Relaxed structures from a DFT study of Nb at the coincidence interface of Mo(110) with TiN(001)

They can include metastable forms and reference structures, such as a clean host or a free molecule. Learned potentials proposed many of the starting structures, and made any amorphous part.

A periodic cell (Mo69N40NbTi40), relaxed in r2SCAN with the first 32 atoms held:
150
Lattice="8.1857 0 0 1.819 10.29 0 0 0 22.2019" pbc="T T T"
N 4.09 0.006 18.455
N 6.087 2.063 18.514
N 3.911 8.24 18.514
N 8.182 0.006 18.633
Ti 6.169 0.065 18.627
Ti 4.034 2.012 18.583
Ti 6.021 4.099 18.626
Ti 3.978 6.204 18.626
Ti 5.964 8.291 18.583
Ti 3.829 10.238 18.627
N 2.019 2.012 18.674
Ti 8.172 2.114 18.725
N 4.009 4.093 18.707
N 8.087 4.115 18.713
Ti 1.993 4.153 18.685
N 1.911 6.188 18.713
N 5.989 6.21 18.707
Ti 8.005 6.15 18.685
Ti 1.826 8.189 18.725
N 7.979 8.291 18.674
Mo 4.085 3.926 20.912
Mo 5.914 6.377 20.912
Mo 2.296 1.406 21.02
Mo 7.702 8.897 21.02
Mo 7.676 1.219 21.227
Mo 5.025 1.287 21.184
Mo 6.89 3.856 21.203
Mo 3.109 6.447 21.203
Mo 4.973 9.016 21.184
Mo 2.322 9.084 21.227
Mo 1.296 3.853 21.275
Mo 8.702 6.45 21.275
Mo 4.089 0.008 1.068
Mo 3.177 2.607 1.114
Mo 5.88 2.583 1.099
Mo 4.999 5.153 1.098
Mo 4.116 7.724 1.1
Mo 6.82 7.7 1.115
Mo 1.368 0.05 1.161
Mo 0.457 2.556 1.174
Mo 2.302 5.147 1.153
Mo 7.695 5.161 1.154
Mo 9.54 7.752 1.175
Mo 8.627 10.258 1.16
Mo 2.284 1.293 3.355
Mo 4.993 1.299 3.357
Mo 7.715 1.297 3.375
Mo 1.361 3.865 3.367
Mo 4.098 3.868 3.356
Mo 6.81 3.87 3.362
Mo 3.186 6.441 3.361
Mo 5.898 6.445 3.356
Mo 8.634 6.445 3.369
Mo 2.279 9.012 3.373
Mo 5 9.013 3.357
Mo 7.709 9.019 3.358
Mo 1.365 0.014 5.594
Mo 4.083 0.015 5.569
Mo 6.808 0.012 5.592
Mo 0.459 2.579 5.577
Mo 3.186 2.587 5.598
Mo 5.899 2.58 5.577
Mo 7.715 5.15 5.571
Mo 2.279 5.156 5.577
Mo 4.998 5.152 5.594
Mo 4.093 7.733 5.574
Mo 6.801 7.729 5.599
Mo 9.534 7.736 5.58
Mo 2.29 1.303 7.796
Mo 5.027 1.343 7.846
Mo 7.732 1.279 7.808
Mo 1.347 3.825 7.803
Mo 4.089 3.894 7.828
Mo 6.88 3.869 7.783
Mo 3.136 6.434 7.776
Mo 5.878 6.415 7.828
Nb 8.642 6.479 7.835
Mo 2.269 9.048 7.811
Mo 7.695 9.045 7.792
Mo 4.966 8.979 7.855
Mo 6.404 0.155 9.971
Mo 3.741 2.026 10.04
Mo 8.365 2.434 10.004
Mo 1.666 7.891 10.008
Mo 6.291 8.248 10.021
Mo 3.611 10.162 9.972
Mo 5.713 4.01 10.078
Mo 2.21 4.497 10.085
Mo 7.777 5.749 10.135
Mo 4.269 6.26 10.088
Ti 0.001 0.002 12.1
Ti 4.095 0 12.056
Ti 1.999 2.08 12.129
Ti 6.091 2.053 12.131
Ti 3.916 8.242 12.127
Ti 8.008 8.216 12.13
N 6.156 0.005 12.172
N 4.03 2.045 12.208
N 8.151 2.071 12.192
Ti 3.997 4.128 12.211
Ti 8.1 4.109 12.197
Ti 1.902 6.184 12.196
Ti 6.009 6.163 12.207
N 1.857 8.225 12.2
N 5.978 8.247 12.198
N 3.853 10.289 12.171
N 1.963 4.136 12.269
N 6.037 4.091 12.26
N 3.966 6.2 12.255
N 8.047 6.16 12.28
N 4.093 0.003 14.245
Ti 6.145 0.009 14.278
N 8.185 0.004 14.284
Ti 4.041 2.046 14.297
N 1.998 2.06 14.316
N 6.094 2.057 14.286
Ti 8.145 2.061 14.299
Ti 3.962 6.191 14.344
Ti 1.859 8.236 14.301
N 3.91 8.24 14.284
Ti 5.963 8.25 14.297
N 8.005 8.236 14.316
Ti 3.86 10.288 14.275
Ti 1.961 4.125 14.364
N 4 4.118 14.357
Ti 6.04 4.104 14.351
N 8.093 4.118 14.357
N 1.911 6.178 14.355
N 6.003 6.178 14.357
Ti 8.041 6.173 14.358
N 2.041 0.006 16.445
Ti 4.09 0.005 16.44
N 6.141 0.004 16.445
Ti 8.184 0.005 16.486
Ti 1.988 2.053 16.51
N 4.044 2.059 16.451
Ti 6.103 2.052 16.458
N 8.142 2.058 16.485
N 1.951 4.118 16.531
Ti 3.994 4.115 16.531
N 6.049 4.121 16.5
Ti 8.101 4.11 16.513
Ti 1.9 6.19 16.512
N 3.952 6.179 16.496
Ti 6.008 6.186 16.534
N 8.05 6.182 16.529
N 1.859 8.243 16.486
Ti 3.898 8.248 16.457
N 5.957 8.24 16.45
Ti 8.013 8.247 16.511

A slab (Mo69N40NbTi40), relaxed in r2SCAN with the first 32 atoms held:
150
Lattice="8.1857 0 0 1.819 10.29 0 0 0 33.25" pbc="T T F"
N 4.089 0.005 12.863
N 6.086 2.062 12.922
N 3.911 8.238 12.922
N 8.182 0.005 13.041
Ti 6.168 0.064 13.035
Ti 4.034 2.011 12.991
Ti 6.02 4.098 13.034
Ti 3.977 6.202 13.034
Ti 5.963 8.289 12.991
Ti 3.829 10.236 13.035
N 2.019 2.01 13.082
Ti 8.172 2.113 13.133
N 4.009 4.092 13.115
N 8.086 4.113 13.121
Ti 1.993 4.152 13.093
Ti 8.005 6.148 13.093
N 1.911 6.187 13.121
N 5.988 6.208 13.115
Ti 1.825 8.187 13.133
N 7.979 8.29 13.082
Mo 4.084 3.924 15.32
Mo 5.913 6.376 15.32
Mo 2.296 1.404 15.428
Mo 7.701 8.896 15.428
Mo 7.676 1.217 15.636
Mo 5.024 1.285 15.592
Mo 6.889 3.854 15.612
Mo 3.108 6.446 15.612
Mo 4.973 9.015 15.592
Mo 2.321 9.083 15.636
Mo 1.295 3.851 15.683
Mo 8.702 6.449 15.683
N 2.042 0.005 6.499
N 6.136 0.005 6.499
N 4.044 2.067 6.505
N 8.138 2.067 6.509
N 1.952 4.123 6.532
N 6.045 4.124 6.524
N 3.952 6.176 6.524
N 8.045 6.177 6.532
N 1.859 8.233 6.509
N 5.954 8.233 6.505
Ti 4.089 0.005 6.669
Ti 8.182 0.005 6.69
Ti 1.997 2.068 6.703
Ti 6.091 2.07 6.685
Ti 3.998 4.124 6.713
Ti 8.091 4.125 6.714
Ti 1.906 6.175 6.714
Ti 5.999 6.175 6.712
Ti 3.906 8.231 6.685
Ti 8 8.232 6.703
Ti 2.038 0.005 8.714
N 4.089 0.005 8.677
Ti 6.14 0.005 8.714
N 8.182 0.005 8.716
N 1.997 2.065 8.735
Ti 4.042 2.066 8.722
N 6.092 2.065 8.701
Ti 8.14 2.064 8.722
Ti 1.952 4.121 8.746
Ti 6.044 4.125 8.739
N 8.092 4.122 8.747
N 1.906 6.178 8.746
Ti 3.953 6.175 8.739
Ti 8.045 6.179 8.747
Ti 1.857 8.236 8.722
N 3.905 8.235 8.701
Ti 5.955 8.234 8.722
N 8.001 8.235 8.735
N 3.998 4.122 8.751
N 6 6.178 8.752
Ti 4.089 0.005 10.83
Ti 6.102 2.06 10.843
Ti 3.895 8.24 10.843
N 2.038 0.005 10.872
N 6.14 0.005 10.872
Ti 8.182 0.005 10.861
Ti 1.989 2.057 10.879
N 4.042 2.064 10.872
N 8.141 2.062 10.904
N 1.95 4.12 10.932
Ti 3.994 4.117 10.908
N 6.047 4.125 10.903
Ti 8.098 4.113 10.885
Ti 1.9 6.187 10.885
N 3.951 6.176 10.903
Ti 6.003 6.183 10.909
N 8.047 6.18 10.932
N 1.856 8.238 10.904
N 5.956 8.236 10.872
Ti 8.008 8.243 10.879
Mo 4.09 0.005 17.677
Mo 3.177 2.599 17.727
Mo 5.879 2.579 17.714
Mo 5 5.148 17.713
Mo 4.117 7.72 17.709
Mo 6.82 7.702 17.73
Mo 1.369 0.045 17.781
Mo 0.457 2.552 17.791
Mo 2.303 5.141 17.765
Mo 7.695 5.157 17.766
Mo 9.539 7.75 17.787
Mo 8.63 10.256 17.778
Mo 2.292 1.283 19.974
Mo 4.994 1.295 19.98
Mo 7.709 1.288 19.986
Mo 1.359 3.854 19.978
Mo 4.099 3.86 19.972
Mo 6.813 3.861 19.977
Mo 3.182 6.437 19.971
Mo 5.897 6.44 19.969
Mo 8.64 6.44 19.974
Mo 2.29 9.013 19.987
Mo 5.007 9.01 19.981
Mo 7.705 9.019 19.975
Mo 1.355 0.009 22.201
Mo 4.081 0 22.246
Mo 6.811 0.008 22.225
Mo 0.464 2.58 22.193
Mo 3.188 2.574 22.23
Mo 5.889 2.562 22.21
Mo 4.997 5.149 22.194
Mo 7.722 5.143 22.181
Mo 2.276 5.161 22.185
Mo 4.109 7.737 22.204
Mo 6.822 7.71 22.201
Mo 9.54 7.722 22.193
Mo 7.723 1.299 24.422
Mo 1.332 3.866 24.418
Mo 6.82 3.872 24.378
Mo 3.167 6.425 24.378
Mo 5.894 6.45 24.423
Mo 8.655 6.432 24.416
Mo 2.31 8.983 24.424
Mo 7.734 8.996 24.441
Mo 2.26 1.289 24.455
Mo 4.093 3.89 24.455
Mo 5.008 8.994 24.451
Nb 4.995 1.317 24.645
Mo 8.56 2.592 26.537
Mo 7.638 5.188 26.548
Mo 1.391 7.668 26.525
Mo 6.93 7.724 26.49
Mo 1.177 0.108 26.592
Mo 2.958 2.603 26.574
Mo 2.287 5.076 26.578
Mo 8.858 10.131 26.622
Mo 4.569 6.261 26.732
Mo 5.37 3.992 26.767

A slab (Mo69N40NbTi40), relaxed in r2SCAN with the first 32 atoms held:
150
Lattice="8.1857 0 0 1.819 10.29 0 0 0 33.25" pbc="T T F"
N 4.089 0.005 12.863
N 6.086 2.062 12.922
N 3.911 8.238 12.922
N 8.182 0.005 13.041
Ti 6.168 0.064 13.035
Ti 4.034 2.011 12.991
Ti 6.02 4.098 13.034
Ti 3.977 6.202 13.034
Ti 5.963 8.289 12.991
Ti 3.829 10.236 13.035
N 2.019 2.01 13.082
Ti 8.172 2.113 13.133
N 4.009 4.092 13.115
N 8.086 4.113 13.121
Ti 1.993 4.152 13.093
Ti 8.005 6.148 13.093
N 1.911 6.187 13.121
N 5.988 6.208 13.115
Ti 1.825 8.187 13.133
N 7.979 8.29 13.082
Mo 4.084 3.924 15.32
Mo 5.913 6.376 15.32
Mo 2.296 1.404 15.428
Mo 7.701 8.896 15.428
Mo 7.676 1.217 15.636
Mo 5.024 1.285 15.592
Mo 6.889 3.854 15.612
Mo 3.108 6.446 15.612
Mo 4.973 9.015 15.592
Mo 2.321 9.083 15.636
Mo 1.295 3.851 15.683
Mo 8.702 6.449 15.683
N 2.042 0.005 6.499
N 6.136 0.005 6.499
N 4.044 2.067 6.505
N 8.138 2.067 6.509
N 1.952 4.123 6.532
N 6.045 4.124 6.524
N 3.952 6.176 6.524
N 8.045 6.177 6.532
N 1.859 8.233 6.509
N 5.954 8.233 6.505
Ti 4.089 0.005 6.67
Ti 8.182 0.005 6.69
Ti 1.997 2.068 6.703
Ti 6.091 2.07 6.686
Ti 3.998 4.125 6.713
Ti 8.091 4.125 6.714
Ti 1.906 6.175 6.714
Ti 5.999 6.176 6.713
Ti 3.906 8.23 6.686
Ti 8 8.232 6.703
Ti 2.038 0.005 8.714
N 4.089 0.005 8.677
Ti 6.14 0.005 8.714
N 8.182 0.005 8.716
N 1.997 2.065 8.735
Ti 4.042 2.066 8.722
N 6.092 2.065 8.701
Ti 8.14 2.064 8.722
Ti 1.952 4.121 8.746
Ti 6.044 4.125 8.739
N 8.092 4.122 8.747
N 1.906 6.178 8.747
Ti 3.953 6.175 8.739
Ti 8.045 6.179 8.746
Ti 1.857 8.236 8.722
N 3.905 8.235 8.701
Ti 5.955 8.234 8.722
N 8.001 8.235 8.735
N 3.998 4.122 8.752
N 6 6.178 8.752
Ti 4.089 0.005 10.83
Ti 6.102 2.06 10.843
Ti 3.895 8.24 10.843
N 2.038 0.005 10.872
N 6.14 0.005 10.872
Ti 8.182 0.005 10.861
Ti 1.989 2.057 10.879
N 4.042 2.064 10.872
N 8.141 2.062 10.905
N 1.951 4.12 10.932
Ti 3.995 4.117 10.909
N 6.047 4.125 10.903
Ti 8.098 4.113 10.885
Ti 1.9 6.186 10.885
N 3.951 6.176 10.903
Ti 6.003 6.183 10.909
N 8.047 6.18 10.932
N 1.856 8.238 10.904
N 5.956 8.236 10.872
Ti 8.008 8.243 10.879
Mo 4.09 0.006 17.677
Mo 3.175 2.602 17.726
Mo 5.879 2.582 17.71
Mo 4.998 5.152 17.711
Mo 4.118 7.723 17.711
Mo 6.819 7.702 17.727
Mo 1.366 0.046 17.779
Mo 0.458 2.554 17.788
Mo 2.303 5.146 17.768
Mo 7.692 5.159 17.768
Mo 9.536 7.751 17.789
Mo 8.63 10.257 17.777
Mo 2.293 1.284 19.975
Mo 4.992 1.297 19.975
Mo 7.706 1.293 19.987
Mo 1.354 3.862 19.977
Mo 4.101 3.863 19.972
Mo 6.817 3.869 19.974
Mo 3.177 6.439 19.973
Mo 5.894 6.444 19.972
Mo 8.637 6.448 19.976
Mo 2.289 9.013 19.985
Mo 5.001 9.009 19.979
Mo 7.702 9.021 19.978
Mo 1.355 0.017 22.21
Mo 4.092 0.013 22.247
Mo 6.826 0.009 22.207
Mo 0.463 2.583 22.198
Mo 3.171 2.588 22.206
Mo 5.887 2.564 22.209
Mo 7.713 5.147 22.188
Mo 2.271 5.17 22.18
Mo 4.993 5.157 22.189
Mo 4.113 7.749 22.214
Mo 6.819 7.723 22.21
Mo 9.534 7.728 22.202
Mo 2.283 1.28 24.445
Mo 7.696 1.327 24.43
Mo 1.323 3.892 24.429
Mo 4.087 3.855 24.402
Mo 6.816 3.883 24.372
Mo 3.171 6.435 24.382
Mo 8.65 6.452 24.429
Mo 2.308 8.998 24.432
Mo 7.72 9.042 24.444
Mo 4.988 1.312 24.467
Mo 5.89 6.439 24.458
Mo 5.001 8.992 24.476
Mo 3.085 2.611 26.48
Mo 8.617 2.632 26.5
Mo 2.395 5.131 26.548
Mo 1.396 7.696 26.518
Mo 6.937 7.836 26.505
Mo 1.188 0.107 26.57
Mo 8.864 10.226 26.589
Mo 5.415 4.051 26.703
Nb 7.67 5.284 26.713
Mo 4.614 6.371 26.749

A slab (Mo69N40NbTi40), relaxed in r2SCAN with the first 32 atoms held:
150
Lattice="8.1857 0 0 1.819 10.29 0 0 0 33.25" pbc="T T F"
N 4.089 0.005 12.863
N 6.086 2.062 12.922
N 3.911 8.238 12.922
N 8.182 0.005 13.041
Ti 6.168 0.064 13.035
Ti 4.034 2.011 12.991
Ti 6.02 4.098 13.034
Ti 3.977 6.202 13.034
Ti 5.963 8.289 12.991
Ti 3.829 10.236 13.035
N 2.019 2.01 13.082
Ti 8.172 2.113 13.133
N 4.009 4.092 13.115
N 8.086 4.113 13.121
Ti 1.993 4.152 13.093
Ti 8.005 6.148 13.093
N 1.911 6.187 13.121
N 5.988 6.208 13.115
Ti 1.825 8.187 13.133
N 7.979 8.29 13.082
Mo 4.084 3.924 15.32
Mo 5.913 6.376 15.32
Mo 2.296 1.404 15.428
Mo 7.701 8.896 15.428
Mo 7.676 1.217 15.636
Mo 5.024 1.285 15.592
Mo 6.889 3.854 15.612
Mo 3.108 6.446 15.612
Mo 4.973 9.015 15.592
Mo 2.321 9.083 15.636
Mo 1.295 3.851 15.683
Mo 8.702 6.449 15.683
N 2.042 0.005 6.499
N 6.136 0.005 6.499
N 4.043 2.067 6.505
N 8.138 2.067 6.509
N 1.952 4.123 6.532
N 6.045 4.124 6.524
N 3.952 6.176 6.524
N 8.045 6.177 6.532
N 1.859 8.233 6.509
N 5.954 8.233 6.505
Ti 4.089 0.005 6.67
Ti 8.182 0.005 6.69
Ti 1.997 2.068 6.703
Ti 6.091 2.07 6.686
Ti 3.998 4.125 6.713
Ti 8.091 4.125 6.714
Ti 1.906 6.175 6.714
Ti 5.999 6.175 6.713
Ti 3.906 8.23 6.686
Ti 8 8.232 6.703
Ti 2.038 0.005 8.714
N 4.089 0.005 8.677
Ti 6.14 0.005 8.714
N 8.182 0.005 8.716
N 1.997 2.065 8.735
Ti 4.042 2.066 8.722
N 6.092 2.065 8.701
Ti 8.14 2.064 8.722
Ti 1.952 4.121 8.746
Ti 6.044 4.125 8.739
N 8.092 4.122 8.747
N 1.906 6.178 8.747
Ti 3.953 6.175 8.739
Ti 8.045 6.179 8.746
Ti 1.857 8.236 8.722
N 3.905 8.235 8.701
Ti 5.955 8.234 8.722
N 8.001 8.235 8.735
N 3.998 4.122 8.752
N 6 6.178 8.752
Ti 4.089 0.005 10.83
Ti 6.102 2.06 10.843
Ti 3.895 8.24 10.843
N 2.038 0.005 10.872
N 6.14 0.005 10.872
Ti 8.182 0.005 10.861
Ti 1.989 2.057 10.879
N 4.042 2.064 10.872
N 8.141 2.062 10.905
N 1.95 4.12 10.932
Ti 3.994 4.117 10.908
N 6.047 4.125 10.903
Ti 8.098 4.114 10.885
Ti 1.9 6.187 10.885
N 3.951 6.175 10.903
Ti 6.003 6.183 10.909
N 8.047 6.18 10.932
N 1.856 8.238 10.904
N 5.956 8.236 10.872
Ti 8.008 8.243 10.879
Mo 4.089 0.004 17.676
Mo 3.177 2.6 17.725
Mo 5.878 2.58 17.711
Mo 4.999 5.15 17.71
Mo 4.117 7.72 17.711
Mo 6.82 7.701 17.728
Mo 1.368 0.044 17.779
Mo 0.459 2.551 17.788
Mo 2.303 5.144 17.768
Mo 7.693 5.157 17.766
Mo 9.537 7.749 17.789
Mo 8.63 10.255 17.778
Mo 2.293 1.28 19.974
Mo 4.994 1.294 19.976
Mo 7.707 1.289 19.984
Mo 1.358 3.857 19.973
Mo 4.099 3.86 19.969
Mo 6.817 3.865 19.973
Mo 3.181 6.437 19.973
Mo 5.893 6.441 19.972
Mo 8.641 6.444 19.978
Mo 2.29 9.01 19.988
Mo 5.004 9.006 19.982
Mo 7.702 9.017 19.978
Mo 1.353 0.008 22.21
Mo 4.082 0.004 22.247
Mo 0.464 2.574 22.196
Mo 3.176 2.582 22.205
Mo 5.879 2.56 22.2
Mo 7.722 5.139 22.181
Mo 2.28 5.162 22.186
Mo 5.002 5.154 22.194
Mo 4.112 7.747 22.224
Mo 6.829 7.714 22.216
Mo 9.541 7.722 22.203
Mo 8.638 10.289 22.207
Mo 7.694 1.324 24.401
Mo 1.35 3.864 24.411
Mo 4.103 3.857 24.429
Mo 6.833 3.877 24.374
Mo 3.182 6.421 24.391
Mo 5.896 6.437 24.44
Mo 8.668 6.425 24.423
Mo 7.71 9.021 24.437
Mo 2.276 1.264 24.454
Mo 4.994 1.312 24.47
Mo 2.28 9.002 24.457
Mo 5.002 8.985 24.463
Mo 3.076 2.554 26.496
Mo 8.629 2.615 26.52
Mo 1.389 7.654 26.511
Mo 6.981 7.67 26.525
Nb 6.882 0.016 26.617
Mo 1.131 0.124 26.585
Mo 2.347 5.074 26.563
Mo 7.673 5.182 26.568
Mo 5.444 3.938 26.737
Mo 4.621 6.217 26.756

A slab (Mo69N40NbTi40), relaxed in r2SCAN with the first 32 atoms held:
150
Lattice="8.1857 0 0 1.819 10.29 0 0 0 33.25" pbc="T T F"
N 4.089 0.005 12.863
N 6.086 2.062 12.922
N 3.911 8.238 12.922
N 8.182 0.005 13.041
Ti 6.168 0.064 13.035
Ti 4.034 2.011 12.991
Ti 6.02 4.098 13.034
Ti 3.977 6.202 13.034
Ti 5.963 8.289 12.991
Ti 3.829 10.236 13.035
N 2.019 2.01 13.082
Ti 8.172 2.113 13.133
N 4.009 4.092 13.115
N 8.086 4.113 13.121
Ti 1.993 4.152 13.093
Ti 8.005 6.148 13.093
N 1.911 6.187 13.121
N 5.988 6.208 13.115
Ti 1.825 8.187 13.133
N 7.979 8.29 13.082
Mo 4.084 3.924 15.32
Mo 5.913 6.376 15.32
Mo 2.296 1.404 15.428
Mo 7.701 8.896 15.428
Mo 7.676 1.217 15.636
Mo 5.024 1.285 15.592
Mo 6.889 3.854 15.612
Mo 3.108 6.446 15.612
Mo 4.973 9.015 15.592
Mo 2.321 9.083 15.636
Mo 1.295 3.851 15.683
Mo 8.702 6.449 15.683
N 2.042 0.005 6.499
N 6.136 0.005 6.499
N 4.043 2.067 6.505
N 8.138 2.067 6.509
N 1.952 4.123 6.532
N 6.045 4.124 6.524
N 3.952 6.176 6.524
N 8.045 6.177 6.532
N 1.859 8.233 6.509
N 5.954 8.233 6.505
Ti 4.089 0.005 6.67
Ti 8.182 0.005 6.69
Ti 1.997 2.068 6.703
Ti 6.091 2.07 6.686
Ti 3.998 4.125 6.713
Ti 8.091 4.125 6.714
Ti 1.906 6.175 6.714
Ti 5.999 6.176 6.713
Ti 3.906 8.23 6.686
Ti 8 8.232 6.703
Ti 2.038 0.005 8.714
N 4.089 0.005 8.677
Ti 6.14 0.005 8.714
N 8.182 0.005 8.716
N 1.997 2.065 8.735
Ti 4.042 2.066 8.722
N 6.092 2.065 8.701
Ti 8.14 2.064 8.722
Ti 1.952 4.121 8.746
Ti 6.044 4.125 8.739
N 8.092 4.122 8.747
N 1.906 6.178 8.747
Ti 3.953 6.175 8.739
Ti 8.045 6.179 8.746
Ti 1.857 8.236 8.722
N 3.905 8.235 8.701
Ti 5.955 8.234 8.722
N 8.001 8.235 8.735
N 3.998 4.122 8.752
N 6 6.178 8.752
Ti 4.089 0.005 10.83
Ti 6.102 2.06 10.843
Ti 3.895 8.24 10.843
N 2.038 0.005 10.872
N 6.14 0.005 10.872
Ti 8.182 0.005 10.861
Ti 1.989 2.057 10.879
N 4.042 2.064 10.872
N 8.141 2.062 10.905
N 1.951 4.12 10.932
Ti 3.994 4.117 10.908
N 6.047 4.125 10.903
Ti 8.098 4.114 10.885
Ti 1.9 6.187 10.885
N 3.951 6.176 10.903
Ti 6.003 6.183 10.909
N 8.047 6.18 10.932
N 1.856 8.238 10.904
N 5.956 8.236 10.872
Ti 8.008 8.243 10.879
Mo 4.09 0.006 17.675
Mo 3.176 2.6 17.727
Mo 5.88 2.581 17.711
Mo 4.998 5.151 17.708
Mo 4.119 7.721 17.712
Mo 6.82 7.702 17.727
Mo 1.368 0.045 17.778
Mo 0.46 2.551 17.786
Mo 2.304 5.144 17.767
Mo 7.695 5.158 17.767
Mo 9.538 7.75 17.789
Mo 8.631 10.255 17.778
Mo 2.295 1.282 19.974
Mo 4.993 1.293 19.976
Mo 7.707 1.29 19.985
Mo 1.357 3.859 19.976
Mo 4.102 3.862 19.97
Mo 6.816 3.865 19.968
Mo 3.179 6.437 19.973
Mo 5.898 6.443 19.973
Mo 8.64 6.444 19.977
Mo 2.289 9.012 19.99
Mo 5.001 9.008 19.981
Mo 7.703 9.02 19.978
Mo 1.347 0.009 22.215
Mo 6.816 0.002 22.209
Mo 0.462 2.58 22.192
Mo 3.176 2.582 22.207
Mo 5.886 2.56 22.203
Mo 7.723 5.146 22.187
Mo 2.284 5.164 22.184
Mo 5 5.152 22.189
Mo 4.114 7.744 22.213
Mo 6.823 7.718 22.212
Mo 9.537 7.725 22.202
Mo 4.084 0.003 22.256
Mo 2.275 1.277 24.447
Mo 7.681 1.318 24.421
Mo 1.341 3.857 24.414
Mo 4.111 3.86 24.429
Mo 6.825 3.874 24.367
Mo 3.175 6.428 24.388
Mo 5.898 6.446 24.427
Mo 8.663 6.424 24.416
Mo 2.305 8.997 24.426
Mo 4.988 1.325 24.481
Mo 5.002 8.991 24.469
Mo 7.725 9.017 24.459
Mo 3.072 2.541 26.491
Mo 8.594 2.628 26.519
Mo 6.911 7.702 26.506
Mo 8.76 10.247 26.539
Mo 1.107 0.178 26.608
Mo 2.339 5.038 26.572
Mo 7.663 5.218 26.563
Nb 1.439 7.656 26.614
Mo 5.449 3.944 26.738
Mo 4.596 6.204 26.749

A slab (Mo70N40NbTi40), relaxed in r2SCAN with the first 32 atoms held:
151
Lattice="8.1857 0 0 1.819 10.29 0 0 0 33.25" pbc="T T F"
N 4.089 0.005 12.863
N 6.086 2.062 12.922
N 3.911 8.238 12.922
N 8.182 0.005 13.041
Ti 6.168 0.064 13.035
Ti 4.034 2.011 12.991
Ti 6.02 4.098 13.034
Ti 3.977 6.202 13.034
Ti 5.963 8.289 12.991
Ti 3.829 10.236 13.035
N 2.019 2.01 13.082
Ti 8.172 2.113 13.133
N 4.009 4.092 13.115
N 8.086 4.113 13.121
Ti 1.993 4.152 13.093
Ti 8.005 6.148 13.093
N 1.911 6.187 13.121
N 5.988 6.208 13.115
Ti 1.825 8.187 13.133
N 7.979 8.29 13.082
Mo 4.084 3.924 15.32
Mo 5.913 6.376 15.32
Mo 2.296 1.404 15.428
Mo 7.701 8.896 15.428
Mo 7.676 1.217 15.636
Mo 5.024 1.285 15.592
Mo 6.889 3.854 15.612
Mo 3.108 6.446 15.612
Mo 4.973 9.015 15.592
Mo 2.321 9.083 15.636
Mo 1.295 3.851 15.683
Mo 8.702 6.449 15.683
Nb 5.968 8.209 4.685
N 2.02 0.03 6.539
N 6.15 0.022 6.528
N 4.042 2.073 6.5
N 8.137 2.065 6.518
N 1.953 4.121 6.54
N 6.047 4.114 6.516
N 1.86 8.231 6.497
Ti 4.081 0.042 6.561
Ti 6.009 6.141 6.573
N 3.939 6.157 6.558
N 8.068 6.151 6.58
Ti 3.874 8.235 6.568
N 5.955 8.234 6.647
Ti 8.032 8.222 6.569
Ti 8.18 0.016 6.696
Ti 1.992 2.071 6.71
Ti 6.096 2.069 6.691
Ti 3.994 4.122 6.717
Ti 8.097 4.117 6.721
Ti 1.909 6.16 6.723
Ti 5.954 8.235 8.617
N 4.089 0.004 8.663
N 8.181 0.004 8.714
N 1.996 2.062 8.735
Ti 4.046 2.061 8.729
N 6.092 2.061 8.703
Ti 8.136 2.062 8.734
Ti 6.04 4.127 8.74
N 8.092 4.124 8.747
N 1.906 6.176 8.744
Ti 3.968 6.187 8.734
N 6.001 6.18 8.733
Ti 1.856 8.235 8.726
N 3.907 8.233 8.685
N 7.998 8.234 8.717
Ti 3.868 10.281 8.715
Ti 7.947 10.282 8.707
Ti 1.956 4.121 8.758
N 3.997 4.125 8.75
Ti 8.031 6.191 8.751
Ti 6.103 2.056 10.837
Ti 5.909 10.288 10.845
Ti 10.002 10.286 10.848
N 2.04 0.002 10.875
N 6.139 0.002 10.875
Ti 1.989 2.052 10.872
N 4.043 2.058 10.87
N 8.141 2.06 10.908
N 1.95 4.12 10.934
Ti 3.996 4.118 10.891
N 6.046 4.129 10.898
Ti 8.096 4.117 10.876
Ti 1.9 6.191 10.864
N 3.953 6.176 10.906
Ti 6.004 6.19 10.947
N 8.046 6.181 10.939
N 1.857 8.237 10.894
Ti 3.896 8.242 10.863
N 5.957 8.235 10.852
Ti 8.007 8.241 10.919
Mo 4.09 0.004 17.676
Mo 3.178 2.6 17.726
Mo 5.88 2.578 17.71
Mo 5 5.15 17.71
Mo 4.12 7.721 17.712
Mo 6.821 7.701 17.727
Mo 1.368 0.044 17.778
Mo 0.461 2.551 17.788
Mo 2.305 5.144 17.765
Mo 7.695 5.157 17.767
Mo 9.538 7.75 17.787
Mo 8.631 10.255 17.778
Mo 2.296 1.28 19.977
Mo 4.996 1.294 19.978
Mo 7.709 1.289 19.985
Mo 1.359 3.856 19.975
Mo 4.103 3.859 19.971
Mo 6.819 3.864 19.972
Mo 3.182 6.435 19.972
Mo 5.898 6.439 19.972
Mo 8.642 6.443 19.974
Mo 2.292 9.01 19.986
Mo 5.005 9.005 19.978
Mo 7.705 9.018 19.976
Mo 1.358 0.009 22.209
Mo 4.092 0.004 22.25
Mo 6.826 -0.001 22.209
Mo 0.465 2.576 22.198
Mo 3.178 2.583 22.21
Mo 5.886 2.555 22.21
Mo 5.001 5.149 22.195
Mo 7.722 5.138 22.184
Mo 2.281 5.161 22.183
Mo 4.117 7.743 22.211
Mo 6.825 7.714 22.209
Mo 9.538 7.722 22.198
Mo 2.287 1.27 24.448
Mo 7.696 1.312 24.428
Mo 1.343 3.865 24.418
Mo 4.109 3.854 24.436
Mo 6.828 3.874 24.383
Mo 3.176 6.423 24.383
Mo 5.894 6.442 24.438
Mo 8.662 6.432 24.418
Mo 2.309 8.985 24.428
Mo 7.719 9.026 24.447
Mo 4.995 1.311 24.473
Mo 5.01 8.986 24.472
Mo 3.049 2.576 26.511
Mo 8.615 2.612 26.516
Mo 1.393 7.684 26.516
Mo 6.96 7.723 26.509
Mo 1.171 0.106 26.579
Mo 2.338 5.087 26.559
Mo 7.671 5.21 26.56
Mo 8.838 10.187 26.579
Mo 5.412 4.016 26.749
Mo 4.593 6.286 26.75
